Relaxed structures from a DFT study of Mo(HF)NF3 adsorbed on Mo/N-terminated β-Mo2N(001)

They can include metastable forms and reference structures, such as a clean host or a free molecule. Learned potentials proposed many of the starting structures, and made any amorphous part.

A slab (F4HMo73N37), relaxed in rev-vdW-DF2 with the first 72 atoms held:
115
Lattice="12.0037 0 0 -3.0009 9.0027 0 0 0 27.5" pbc="T T F"
Mo 1.511 1.5 6
Mo 7.512 1.5 6
Mo -1.49 4.501 6
Mo 4.511 4.501 6
Mo 1.51 7.502 6
Mo 7.512 7.502 6
N 0.01 0 6.094
N 6.012 0 6.094
N 3.011 3.001 6.094
N 9.013 3.001 6.094
N 0.01 6.002 6.094
N 6.012 6.002 6.094
Mo 4.511 1.5 6.189
Mo 10.513 1.5 6.189
Mo 1.511 4.501 6.189
Mo 7.512 4.501 6.189
Mo -1.49 7.502 6.189
Mo 4.511 7.502 6.189
Mo 3.011 0 7.997
Mo 9.013 0 7.997
Mo 0.01 3.001 7.997
Mo 6.012 3.001 7.997
Mo 3.011 6.002 7.997
Mo 9.013 6.002 7.997
N 1.511 1.5 8.091
N 7.512 1.5 8.091
N -1.49 4.501 8.091
N 4.511 4.501 8.091
N 1.51 7.502 8.091
N 7.512 7.502 8.091
Mo 0.01 0 8.185
Mo 6.012 0 8.185
Mo 3.011 3.001 8.185
Mo 9.013 3.001 8.185
Mo 0.01 6.002 8.185
Mo 6.012 6.002 8.185
Mo 4.511 1.5 9.993
Mo 10.513 1.5 9.993
Mo 1.511 4.501 9.993
Mo 7.512 4.501 9.993
Mo -1.49 7.502 9.993
Mo 4.511 7.502 9.993
N 3.011 0 10.088
N 9.013 0 10.088
N 0.01 3.001 10.088
N 6.012 3.001 10.088
N 3.011 6.002 10.088
N 9.013 6.002 10.088
Mo 1.511 1.5 10.182
Mo 7.512 1.5 10.182
Mo -1.49 4.501 10.182
Mo 4.511 4.501 10.182
Mo 1.51 7.502 10.182
Mo 7.512 7.502 10.182
Mo 0.01 0 11.99
Mo 6.012 0 11.99
Mo 3.011 3.001 11.99
Mo 9.013 3.001 11.99
Mo 0.01 6.002 11.99
Mo 6.012 6.002 11.99
N 4.511 1.5 12.084
N 10.513 1.5 12.084
N 1.511 4.501 12.084
N 7.512 4.501 12.084
N -1.49 7.502 12.084
N 4.511 7.502 12.084
Mo 3.011 0 12.178
Mo 9.013 0 12.178
Mo 0.01 3.001 12.178
Mo 6.012 3.001 12.178
Mo 3.011 6.002 12.178
Mo 9.013 6.002 12.178
N 9.021 3 14.049
N 6.027 5.991 14.045
N 0.015 0.004 14.055
Mo 7.509 1.478 14.113
N 3.006 3.01 14.052
Mo 4.489 4.497 14.117
N 0.002 6.023 14.051
N 3.017 9.001 14.051
Mo 1.536 1.514 14.17
Mo 4.499 1.49 14.241
Mo -1.495 4.503 14.153
Mo 7.559 4.536 14.247
Mo 1.516 7.535 14.167
Mo 7.524 7.492 14.152
Mo 10.515 1.498 14.257
Mo 1.506 4.52 14.255
Mo -1.513 7.49 14.268
Mo 4.506 7.478 14.251
Mo 9.014 -0.001 15.959
Mo 0.006 2.991 15.971
Mo 6.018 3.001 16.025
Mo 9.05 3.011 16.041
Mo 0.01 5.947 16.037
Mo 3.011 6.008 15.963
Mo 6.015 6.041 16.033
Mo 9.013 5.997 15.964
Mo 8.953 8.995 16.045
Mo 5.91 0.066 16.134
Mo 3.084 2.906 16.135
Mo -0.014 8.989 16.068
N 7.577 1.466 16.218
N 4.489 4.56 16.224
N 1.446 1.496 16.284
N 1.487 7.454 16.284
N -1.496 4.504 16.351
N 7.519 7.483 16.351
Mo 4.692 1.68 18.087
N 5.912 2.891 18.068
F 5.934 0.048 18.223
F 3.067 2.93 18.224
F -0.502 8.499 18.155
H 3.034 0.028 19.014
F 3.702 0.695 19.679

A slab (F4HMo73N37), relaxed in rev-vdW-DF2 with the first 72 atoms held:
115
Lattice="12.0037 0 0 -3.0009 9.0027 0 0 0 27.5" pbc="T T F"
Mo 1.511 1.5 6
Mo 7.512 1.5 6
Mo -1.49 4.501 6
Mo 4.511 4.501 6
Mo 1.51 7.502 6
Mo 7.512 7.502 6
N 0.01 0 6.094
N 6.012 0 6.094
N 3.011 3.001 6.094
N 9.013 3.001 6.094
N 0.01 6.002 6.094
N 6.012 6.002 6.094
Mo 4.511 1.5 6.189
Mo 10.513 1.5 6.189
Mo 1.511 4.501 6.189
Mo 7.512 4.501 6.189
Mo -1.49 7.502 6.189
Mo 4.511 7.502 6.189
Mo 3.011 0 7.997
Mo 9.013 0 7.997
Mo 0.01 3.001 7.997
Mo 6.012 3.001 7.997
Mo 3.011 6.002 7.997
Mo 9.013 6.002 7.997
N 1.511 1.5 8.091
N 7.512 1.5 8.091
N -1.49 4.501 8.091
N 4.511 4.501 8.091
N 1.51 7.502 8.091
N 7.512 7.502 8.091
Mo 0.01 0 8.185
Mo 6.012 0 8.185
Mo 3.011 3.001 8.185
Mo 9.013 3.001 8.185
Mo 0.01 6.002 8.185
Mo 6.012 6.002 8.185
Mo 4.511 1.5 9.993
Mo 10.513 1.5 9.993
Mo 1.511 4.501 9.993
Mo 7.512 4.501 9.993
Mo -1.49 7.502 9.993
Mo 4.511 7.502 9.993
N 3.011 0 10.088
N 9.013 0 10.088
N 0.01 3.001 10.088
N 6.012 3.001 10.088
N 3.011 6.002 10.088
N 9.013 6.002 10.088
Mo 1.511 1.5 10.182
Mo 7.512 1.5 10.182
Mo -1.49 4.501 10.182
Mo 4.511 4.501 10.182
Mo 1.51 7.502 10.182
Mo 7.512 7.502 10.182
Mo 0.01 0 11.99
Mo 6.012 0 11.99
Mo 3.011 3.001 11.99
Mo 9.013 3.001 11.99
Mo 0.01 6.002 11.99
Mo 6.012 6.002 11.99
N 4.511 1.5 12.084
N 10.513 1.5 12.084
N 1.511 4.501 12.084
N 7.512 4.501 12.084
N -1.49 7.502 12.084
N 4.511 7.502 12.084
Mo 3.011 0 12.178
Mo 9.013 0 12.178
Mo 0.01 3.001 12.178
Mo 6.012 3.001 12.178
Mo 3.011 6.002 12.178
Mo 9.013 6.002 12.178
N 9.009 3.009 14.036
N 0.025 5.988 14.049
N -2.983 9.001 14.036
N 6.014 0.004 14.056
Mo 1.509 1.476 14.119
Mo 7.529 1.514 14.148
N 3.015 3 14.052
Mo 10.49 4.495 14.12
N 6.002 6.02 14.052
Mo 7.519 7.528 14.146
Mo 10.498 1.487 14.248
Mo 1.556 4.534 14.25
Mo 4.505 4.506 14.157
Mo 1.525 7.493 14.157
Mo 4.512 1.5 14.262
Mo 7.51 4.526 14.254
Mo -1.49 7.476 14.25
Mo 4.486 7.488 14.264
Mo 3.044 3.01 16.044
Mo 6.008 2.994 15.968
Mo 0.014 6.035 16.037
Mo 3.012 5.998 15.972
Mo 6 5.956 16.041
Mo 9.011 6.014 15.962
Mo 0.023 9.001 15.965
Mo 2.963 8.985 16.049
Mo 9.03 0.028 16.088
Mo 11.938 0.049 16.108
Mo 9.07 2.936 16.108
Mo -0.006 2.978 16.114
N 1.583 1.462 16.233
N -1.514 4.567 16.24
N 7.446 1.504 16.259
N 7.493 7.452 16.264
N 4.503 4.503 16.356
N 1.519 7.479 16.358
Mo 10.608 1.594 17.988
N -0.125 2.856 18.109
F 11.889 0.017 18.195
F 9.074 0.074 18.182
F 9.038 2.884 18.195
H -0.351 2.638 19.828
F 11.076 2.065 20.373

A slab (F4HMo73N37), relaxed in rev-vdW-DF2 with the first 72 atoms held:
115
Lattice="12.0037 0 0 -3.0009 9.0027 0 0 0 27.5" pbc="T T F"
Mo 1.511 1.5 6
Mo 7.512 1.5 6
Mo -1.49 4.501 6
Mo 4.511 4.501 6
Mo 1.51 7.502 6
Mo 7.512 7.502 6
N 0.01 0 6.094
N 6.012 0 6.094
N 3.011 3.001 6.094
N 9.013 3.001 6.094
N 0.01 6.002 6.094
N 6.012 6.002 6.094
Mo 4.511 1.5 6.189
Mo 10.513 1.5 6.189
Mo 1.511 4.501 6.189
Mo 7.512 4.501 6.189
Mo -1.49 7.502 6.189
Mo 4.511 7.502 6.189
Mo 3.011 0 7.997
Mo 9.013 0 7.997
Mo 0.01 3.001 7.997
Mo 6.012 3.001 7.997
Mo 3.011 6.002 7.997
Mo 9.013 6.002 7.997
N 1.511 1.5 8.091
N 7.512 1.5 8.091
N -1.49 4.501 8.091
N 4.511 4.501 8.091
N 1.51 7.502 8.091
N 7.512 7.502 8.091
Mo 0.01 0 8.185
Mo 6.012 0 8.185
Mo 3.011 3.001 8.185
Mo 9.013 3.001 8.185
Mo 0.01 6.002 8.185
Mo 6.012 6.002 8.185
Mo 4.511 1.5 9.993
Mo 10.513 1.5 9.993
Mo 1.511 4.501 9.993
Mo 7.512 4.501 9.993
Mo -1.49 7.502 9.993
Mo 4.511 7.502 9.993
N 3.011 0 10.088
N 9.013 0 10.088
N 0.01 3.001 10.088
N 6.012 3.001 10.088
N 3.011 6.002 10.088
N 9.013 6.002 10.088
Mo 1.511 1.5 10.182
Mo 7.512 1.5 10.182
Mo -1.49 4.501 10.182
Mo 4.511 4.501 10.182
Mo 1.51 7.502 10.182
Mo 7.512 7.502 10.182
Mo 0.01 0 11.99
Mo 6.012 0 11.99
Mo 3.011 3.001 11.99
Mo 9.013 3.001 11.99
Mo 0.01 6.002 11.99
Mo 6.012 6.002 11.99
N 4.511 1.5 12.084
N 10.513 1.5 12.084
N 1.511 4.501 12.084
N 7.512 4.501 12.084
N -1.49 7.502 12.084
N 4.511 7.502 12.084
Mo 3.011 0 12.178
Mo 9.013 0 12.178
Mo 0.01 3.001 12.178
Mo 6.012 3.001 12.178
Mo 3.011 6.002 12.178
Mo 9.013 6.002 12.178
N 6.012 -0.001 14.012
N -0.002 6.014 14.047
N 0.011 0.003 14.059
Mo 7.492 1.489 14.136
N 3.01 3.004 14.054
N 9.011 3 14.055
N 6.021 5.991 14.054
Mo 1.518 7.529 14.133
Mo 1.529 1.507 14.164
Mo -1.498 4.507 14.157
Mo 4.509 4.48 14.16
Mo 7.52 7.495 14.159
Mo 4.512 1.5 14.269
Mo 10.514 1.507 14.264
Mo 1.501 4.525 14.258
Mo 7.535 4.522 14.253
Mo -1.52 7.488 14.253
Mo 4.507 7.483 14.255
Mo 9.034 0.004 15.97
Mo -0.018 2.998 15.964
Mo 9.039 3.023 16.048
Mo -0.016 5.981 16.037
Mo 3.008 6.007 15.961
Mo 6.01 6.041 16.044
Mo 9.007 6.003 15.972
Mo 6.002 0.013 16.126
Mo 3.057 0.064 16.1
Mo 3.003 3.013 16.112
Mo 5.955 2.95 16.097
Mo 8.974 9 16.052
N 7.58 1.5 16.245
N 1.494 7.447 16.249
N 1.448 1.521 16.277
N 4.508 4.553 16.279
N -1.503 4.516 16.357
N 7.519 7.494 16.356
Mo 4.662 1.354 18.111
F 3.046 0.109 18.208
N 5.871 0.138 18.178
F 5.919 2.961 18.206
F 2.455 3.573 18.155
H 2.986 3.04 19.012
F 3.654 2.368 19.674
